Relaxed structures: P4/nmm BaZrN2(001) on F-43m GaP(110)

6 cells of BaZrN2(001) on 5 of GaP(110), with [120] along [1-11]; the film is strained by +3.2% and −2.7% in the plane and +0.1% along its normal. The learned potential PET-MAD placed the film on the substrate, for up to three pairs of terminations. DFT then relaxed up to 6 Å on each side of the interface, with the rest of the substrate held and the rest of the film rigid, and the same atoms of each slab alone.

The interface (36 Ba, 50 Ga, 72 N, 50 P and 36 Zr atoms), relaxed in r2SCAN+rVV10:
244
Lattice="-7.6854 5.4344 0 -3.8427 -10.8689 0 0 0 57.6" pbc="T T F"
P -3.849 -9.667 6.979
P -7.692 -4.232 6.979
P -3.849 -4.232 6.979
P -7.692 1.202 6.979
P -3.849 1.202 6.979
Ga -5.77 -8.53 7.58
Ga -9.613 -3.096 7.58
Ga -5.77 -3.096 7.58
Ga -1.927 -3.096 7.58
Ga -5.77 2.338 7.58
Ga -7.686 -5.433 9.029
Ga -3.843 -5.433 9.029
Ga -7.686 0.001 9.029
Ga -3.843 0.001 9.029
Ga 0 0.001 9.029
P -5.766 -6.791 9.115
P -9.609 -1.357 9.115
P -5.766 -1.357 9.115
P -1.924 -1.357 9.115
P -5.766 4.078 9.115
P -3.843 -9.533 11.006
Ga -5.763 -8.165 11.043
P -7.686 -4.099 11.006
P -3.843 -4.099 11.006
Ga -9.606 -2.731 11.043
Ga -5.763 -2.731 11.043
Ga -1.92 -2.731 11.043
P -7.686 1.336 11.006
P -3.843 1.336 11.006
Ga -5.763 2.704 11.043
P -5.764 -6.793 12.942
Ga -7.685 -5.434 12.942
Ga -3.843 -5.434 12.942
P -9.607 -1.359 12.942
P -5.764 -1.359 12.942
P -1.921 -1.359 12.942
Ga -7.685 0 12.942
Ga -3.843 0 12.942
Ga 0 0 12.942
P -5.764 4.076 12.942
P -3.843 -9.51 14.864
Ga -5.764 -8.152 14.864
P -7.685 -4.076 14.864
P -3.843 -4.076 14.864
Ga -9.607 -2.717 14.864
Ga -5.764 -2.717 14.864
Ga -1.921 -2.717 14.864
P -7.685 1.359 14.864
P -3.843 1.359 14.864
Ga -5.764 2.717 14.864
P -5.764 -6.793 16.785
Ga -7.685 -5.434 16.785
Ga -3.843 -5.434 16.785
P -9.607 -1.359 16.785
P -5.764 -1.359 16.785
P -1.921 -1.359 16.785
Ga -7.685 0 16.785
Ga -3.843 0 16.785
Ga 0 0 16.785
P -5.764 4.076 16.785
P -3.843 -9.51 18.706
Ga -5.764 -8.152 18.706
P -7.685 -4.076 18.706
P -3.843 -4.076 18.706
Ga -9.607 -2.717 18.706
Ga -5.764 -2.717 18.706
Ga -1.921 -2.717 18.706
P -7.685 1.359 18.706
P -3.843 1.359 18.706
Ga -5.764 2.717 18.706
Ga -7.683 -5.451 20.615
Ga -3.839 -5.452 20.616
P -1.919 -1.37 20.645
Ga -7.692 -0.02 20.607
Ga -3.841 -0.016 20.605
P -5.764 4.06 20.643
Ga -7.684 5.43 20.624
P -5.761 -6.813 20.653
P -9.607 -1.39 20.658
P -5.763 -1.379 20.651
P -3.845 -4.079 22.548
P -7.71 1.373 22.523
P -3.834 1.361 22.532
P -3.84 -9.503 22.57
Ga -5.756 -8.123 22.634
P -7.68 -4.09 22.552
Ga -9.589 -2.701 22.648
Ga -5.772 -2.713 22.62
Ga -1.948 -2.685 22.617
Ga -5.771 2.706 22.585
Ga -7.679 -0.364 24.029
Ga -3.867 -0.42 23.987
Ga -7.677 -5.804 24.102
Ga -3.826 -5.817 24.074
Ga -7.712 5.054 24.088
P -5.771 3.92 24.605
P -5.742 -6.945 24.711
P -9.588 -1.492 24.703
P -5.781 -1.509 24.668
P -1.95 -1.499 24.689
Ba -3.611 -8.637 27.598
Ba -1.825 -3.325 27.7
Ba -7.446 -1.53 27.703
Ba -3.624 0.306 27.697
Ba -5.704 -5.156 27.766
Ba -5.675 3.887 27.856
N -3.054 -5.962 28.124
N -8.704 -4.167 28.11
N -1.044 -0.514 28.119
N -6.87 1.226 28.123
N -6.843 -7.812 28.156
N -4.847 -2.365 28.151
Zr -6.748 -7.814 30.111
Zr -2.92 -5.984 30.093
Zr -8.672 -4.174 30.083
Zr -4.814 -2.368 30.109
Zr -0.979 -0.54 30.088
Zr -6.765 1.238 30.089
N -4.835 -6.888 30.783
N -10.594 -5.084 30.769
N -6.76 -3.273 30.76
N -2.907 -1.453 30.77
N -8.686 0.351 30.78
N -4.845 2.16 30.764
N -7.723 -5.991 30.908
N -3.873 -4.183 30.939
N -9.645 -2.368 30.904
N -5.804 -0.563 30.927
N -1.954 1.248 30.942
N -7.716 3.067 30.895
Zr -3.87 -8.704 31.547
Zr -1.948 -3.267 31.549
Zr -7.72 -1.463 31.548
Zr -5.796 3.972 31.55
Zr -5.799 -5.082 31.552
Zr -3.877 0.351 31.55
N -3.875 -8.707 33.544
N -5.797 -5.084 33.544
N -1.954 -3.273 33.544
N -7.718 -1.461 33.544
N -3.875 0.35 33.544
N -5.797 3.973 33.544
Ba -6.76 -7.799 33.729
Ba -2.917 -5.988 33.729
Ba -8.681 -4.176 33.729
Ba -4.838 -2.365 33.729
Ba -0.995 -0.553 33.729
Ba -6.76 1.258 33.729
Ba -3.878 -8.705 36.278
Ba -5.8 -5.082 36.278
Ba -1.957 -3.271 36.278
Ba -7.721 -1.459 36.278
Ba -3.878 0.352 36.278
Ba -5.8 3.975 36.278
N -6.76 -7.801 36.464
N -2.917 -5.989 36.464
N -8.681 -4.178 36.464
N -4.838 -2.366 36.464
N -0.996 -0.555 36.464
N -6.76 1.257 36.464
Zr -6.761 -7.8 38.456
Zr -2.918 -5.989 38.456
Zr -8.683 -4.177 38.456
Zr -4.84 -2.366 38.456
Zr -0.997 -0.554 38.456
Zr -6.761 1.257 38.456
N -4.839 -6.895 39.12
N -10.603 -5.084 39.12
N -6.76 -3.272 39.12
N -2.918 -1.461 39.12
N -8.681 0.351 39.12
N -4.839 2.162 39.12
N -7.721 -5.989 39.259
N -3.878 -4.177 39.259
N -9.642 -2.366 39.259
N -5.8 -0.555 39.259
N -1.957 1.257 39.259
N -7.721 3.068 39.259
Zr -3.878 -8.706 39.922
Zr -5.799 -5.082 39.922
Zr -1.957 -3.271 39.922
Zr -7.721 -1.46 39.922
Zr -3.878 0.352 39.922
Zr -5.799 3.975 39.922
N -3.875 -8.707 41.914
N -5.797 -5.084 41.914
N -1.954 -3.273 41.914
N -7.718 -1.461 41.914
N -3.875 0.35 41.914
N -5.797 3.973 41.914
Ba -6.76 -7.799 42.099
Ba -2.917 -5.988 42.099
Ba -8.681 -4.176 42.099
Ba -4.838 -2.365 42.099
Ba -0.995 -0.553 42.099
Ba -6.76 1.258 42.099
Ba -3.878 -8.705 44.648
Ba -5.8 -5.082 44.648
Ba -1.957 -3.271 44.648
Ba -7.721 -1.459 44.648
Ba -3.878 0.352 44.648
Ba -5.8 3.975 44.648
N -6.76 -7.801 44.834
N -2.917 -5.989 44.834
N -8.681 -4.178 44.834
N -4.838 -2.366 44.834
N -0.996 -0.555 44.834
N -6.76 1.257 44.834
Zr -6.761 -7.802 46.823
Zr -2.918 -5.991 46.823
Zr -8.682 -4.179 46.823
Zr -4.839 -2.368 46.823
Zr -0.996 -0.556 46.823
Zr -6.761 1.255 46.823
N -4.838 -6.9 47.458
N -10.602 -5.088 47.458
N -6.759 -3.277 47.458
N -2.917 -1.466 47.458
N -8.681 0.346 47.458
N -4.838 2.158 47.458
N -7.72 -5.994 47.628
N -3.877 -4.183 47.628
N -9.641 -2.371 47.628
N -5.798 -0.56 47.628
N -1.956 1.252 47.628
N -7.72 3.063 47.628
Zr -3.877 -8.709 48.275
Zr -5.799 -5.086 48.275
Zr -1.956 -3.275 48.275
Zr -7.72 -1.463 48.275
Zr -3.877 0.348 48.275
Zr -5.798 3.971 48.275
N -3.878 -8.717 50.251
N -5.799 -5.094 50.251
N -1.956 -3.282 50.251
N -7.721 -1.471 50.251
N -3.878 0.341 50.251
N -5.799 3.964 50.251
Ba -6.752 -7.8 50.594
Ba -2.91 -5.989 50.594
Ba -8.674 -4.177 50.594
Ba -4.831 -2.366 50.594
Ba -0.988 -0.554 50.594
Ba -6.752 1.257 50.594

The strained slab of P4/nmm BaZrN2(001) alone (36 Ba, 72 N and 36 Zr atoms), relaxed in r2SCAN+rVV10:
144
Lattice="-7.6854 5.4344 0 -3.8427 -10.8689 0 0 0 35.84" pbc="T T F"
Ba -3.7 -8.763 6.601
Ba -5.626 -5.142 6.602
Ba -1.784 -3.33 6.602
Ba -7.543 -1.516 6.601
Ba -3.7 0.295 6.601
Ba -5.626 3.916 6.603
N -6.824 -7.776 6.869
N -2.982 -5.965 6.869
N -8.744 -4.153 6.869
N -4.901 -2.342 6.869
N -1.059 -0.53 6.869
N -6.825 1.281 6.869
Zr -6.748 -7.798 8.841
Zr -2.905 -5.987 8.841
Zr -8.669 -4.175 8.841
Zr -4.826 -2.364 8.841
Zr -0.983 -0.552 8.841
Zr -6.748 1.259 8.841
N -4.834 -6.887 9.495
N -10.598 -5.075 9.494
N -6.755 -3.264 9.495
N -2.912 -1.452 9.495
N -8.676 0.359 9.495
N -4.834 2.171 9.495
N -7.717 -5.989 9.65
N -3.874 -4.177 9.65
N -9.639 -2.366 9.65
N -5.796 -0.554 9.65
N -1.953 1.257 9.65
N -7.717 3.069 9.65
Zr -3.874 -8.701 10.3
Zr -5.795 -5.078 10.3
Zr -1.953 -3.266 10.3
Zr -7.717 -1.455 10.3
Zr -3.874 0.357 10.3
Zr -5.795 3.98 10.3
N -3.877 -8.7 12.286
N -5.798 -5.077 12.286
N -1.955 -3.266 12.286
N -7.719 -1.454 12.286
N -3.877 0.357 12.286
N -5.798 3.98 12.286
Ba -6.761 -7.792 12.471
Ba -2.918 -5.981 12.471
Ba -8.682 -4.169 12.471
Ba -4.839 -2.358 12.471
Ba -0.997 -0.546 12.471
Ba -6.761 1.265 12.471
Ba -3.88 -8.698 15.02
Ba -5.801 -5.075 15.02
Ba -1.958 -3.264 15.02
Ba -7.722 -1.452 15.02
Ba -3.88 0.36 15.02
Ba -5.801 3.982 15.02
N -6.761 -7.794 15.206
N -2.918 -5.982 15.206
N -8.682 -4.171 15.206
N -4.84 -2.359 15.206
N -0.997 -0.548 15.206
N -6.761 1.264 15.206
Zr -6.763 -7.793 17.198
Zr -2.92 -5.982 17.198
Zr -8.684 -4.17 17.198
Zr -4.841 -2.359 17.198
Zr -0.999 -0.547 17.198
Zr -6.763 1.264 17.198
N -4.84 -6.888 17.862
N -10.604 -5.077 17.862
N -6.761 -3.265 17.862
N -2.919 -1.454 17.862
N -8.683 0.358 17.862
N -4.84 2.169 17.862
N -7.722 -5.982 18.001
N -3.88 -4.17 18.001
N -9.644 -2.359 18.001
N -5.801 -0.547 18.001
N -1.958 1.264 18.001
N -7.722 3.076 18.001
Zr -3.879 -8.698 18.664
Zr -5.801 -5.075 18.664
Zr -1.958 -3.264 18.664
Zr -7.722 -1.452 18.664
Zr -3.879 0.359 18.664
Zr -5.801 3.982 18.664
N -3.877 -8.7 20.656
N -5.798 -5.077 20.656
N -1.955 -3.266 20.656
N -7.719 -1.454 20.656
N -3.877 0.357 20.656
N -5.798 3.98 20.656
Ba -6.761 -7.792 20.841
Ba -2.918 -5.981 20.841
Ba -8.682 -4.169 20.841
Ba -4.839 -2.358 20.841
Ba -0.997 -0.546 20.841
Ba -6.761 1.265 20.841
Ba -3.88 -8.698 23.39
Ba -5.801 -5.075 23.39
Ba -1.958 -3.264 23.39
Ba -7.722 -1.452 23.39
Ba -3.88 0.36 23.39
Ba -5.801 3.982 23.39
N -6.761 -7.794 23.576
N -2.918 -5.982 23.576
N -8.682 -4.171 23.576
N -4.84 -2.359 23.576
N -0.997 -0.548 23.576
N -6.761 1.264 23.576
Zr -6.762 -7.795 25.565
Zr -2.919 -5.984 25.565
Zr -8.683 -4.172 25.565
Zr -4.84 -2.361 25.565
Zr -0.998 -0.549 25.565
Zr -6.762 1.262 25.565
N -4.839 -6.893 26.2
N -10.603 -5.081 26.2
N -6.761 -3.27 26.2
N -2.918 -1.458 26.2
N -8.682 0.353 26.2
N -4.839 2.165 26.2
N -7.721 -5.987 26.37
N -3.879 -4.176 26.37
N -9.643 -2.364 26.37
N -5.8 -0.553 26.37
N -1.957 1.259 26.37
N -7.721 3.07 26.37
Zr -3.878 -8.702 27.017
Zr -5.8 -5.079 27.017
Zr -1.957 -3.268 27.017
Zr -7.721 -1.456 27.017
Zr -3.878 0.355 27.017
Zr -5.8 3.978 27.017
N -3.879 -8.71 28.992
N -5.8 -5.087 28.992
N -1.958 -3.275 28.992
N -7.722 -1.464 28.992
N -3.879 0.348 28.992
N -5.8 3.971 28.992
Ba -6.754 -7.793 29.336
Ba -2.911 -5.981 29.336
Ba -8.675 -4.17 29.336
Ba -4.832 -2.358 29.336
Ba -0.99 -0.547 29.336
Ba -6.754 1.265 29.336
